Relaxed structures: Zn0.5625Cd0.4375Se/Zn0.8125Cd0.125Mg0.0625Se on Zn0.75Cd0.25Se(001)

Each layer is strained to the substrate's lattice, and an alloy is one quasirandom cell.

A superlattice of the two layers (Cd15MgSe48Zn32), relaxed in r2SCAN:
96
Lattice="8.1515 0 0 0 8.1515 0 0 0 34.8763" pbc="T T T"
Zn 0.035 0.032 0.731
Zn 4.032 0.049 0.679
Zn 0.049 4.023 0.748
Cd 4.037 4.029 0.733
Se 6.094 0.009 1.998
Se 2.05 0.116 2.131
Se 6.222 4.079 2.171
Se 1.939 3.954 2.308
Zn 2.022 1.967 3.723
Cd 6.118 1.979 3.734
Cd 2.028 6.172 3.714
Cd 6.123 6.187 3.724
Se 0.114 1.908 5.238
Se 3.953 1.926 5.221
Se 0.001 6.224 5.374
Se 4.073 6.225 5.357
Zn 0.034 0.035 6.8
Zn 4.027 0.043 6.796
Cd 0.048 4.023 6.783
Cd 4.027 4.032 6.783
Se 6.116 0.128 8.117
Se 2.021 0.009 8.25
Se 6.113 3.968 8.351
Se 2.038 4.085 8.482
Zn 2.021 1.982 9.729
Zn 6.135 1.975 9.723
Zn 2.019 6.188 9.736
Cd 6.142 6.195 9.723
Se 4.078 1.91 11.059
Se 0.003 2.014 11.137
Se 3.965 6.24 11.186
Se 0.118 6.12 11.265
Zn 0.031 0.032 12.58
Zn 4.034 0.044 12.622
Zn 0.046 4.027 12.573
Cd 4.039 4.034 12.592
Se 6.126 0.009 13.899
Se 2.011 0.117 14.025
Se 6.235 4.078 14.013
Se 1.923 3.956 14.143
Zn 1.981 1.992 15.591
Cd 6.165 2.001 15.607
Cd 1.985 6.152 15.579
Cd 6.175 6.163 15.593
Se 3.955 1.924 17.018
Se 0.122 2.023 17.181
Se 4.077 6.235 17.153
Se 0.008 6.115 17.314
Zn 0.038 0.033 18.619
Zn 4.028 0.049 18.585
Zn 0.05 4.032 18.607
Cd 4.033 4.037 18.56
Se 6.098 0.134 19.913
Se 6.211 3.948 19.998
Se 2.044 0.002 20.053
Se 1.947 4.079 20.139
Cd 6.115 6.141 21.418
Zn 2.026 2.017 21.461
Zn 6.128 2.016 21.469
Zn 2.02 6.138 21.474
Se 4.068 2.036 22.831
Se 0.008 2.025 22.853
Se 3.978 6.112 22.934
Se 0.085 6.117 22.952
Zn 0.023 0.027 24.255
Zn 4.048 0.03 24.253
Zn 0.025 4.042 24.261
Zn 4.049 4.043 24.256
Se 6.12 0.046 25.58
Se 6.112 4.015 25.602
Se 2.025 0.009 25.654
Se 2.039 4.067 25.678
Zn 2.024 2.025 27.033
Zn 6.135 2.017 27.019
Zn 2.019 6.128 27.043
Mg 6.134 6.119 27.035
Se 4.074 1.94 28.361
Se 0.011 2.046 28.433
Se 4.022 6.222 28.432
Se 0.057 6.099 28.512
Zn 0.029 0.024 29.833
Zn 4.041 0.032 29.882
Zn 0.037 4.046 29.874
Cd 4.044 4.057 29.894
Se 6.133 0.092 31.182
Se 2.009 0.011 31.285
Se 6.232 3.979 31.319
Se 1.925 4.076 31.422
Zn 1.996 2.003 32.726
Zn 6.168 1.993 32.717
Zn 1.984 6.158 32.724
Cd 6.162 6.155 32.768
Se 4.082 1.943 34.017
Se 0.006 2.022 34.173
Se 3.947 6.211 34.158
Se 0.13 6.109 34.313
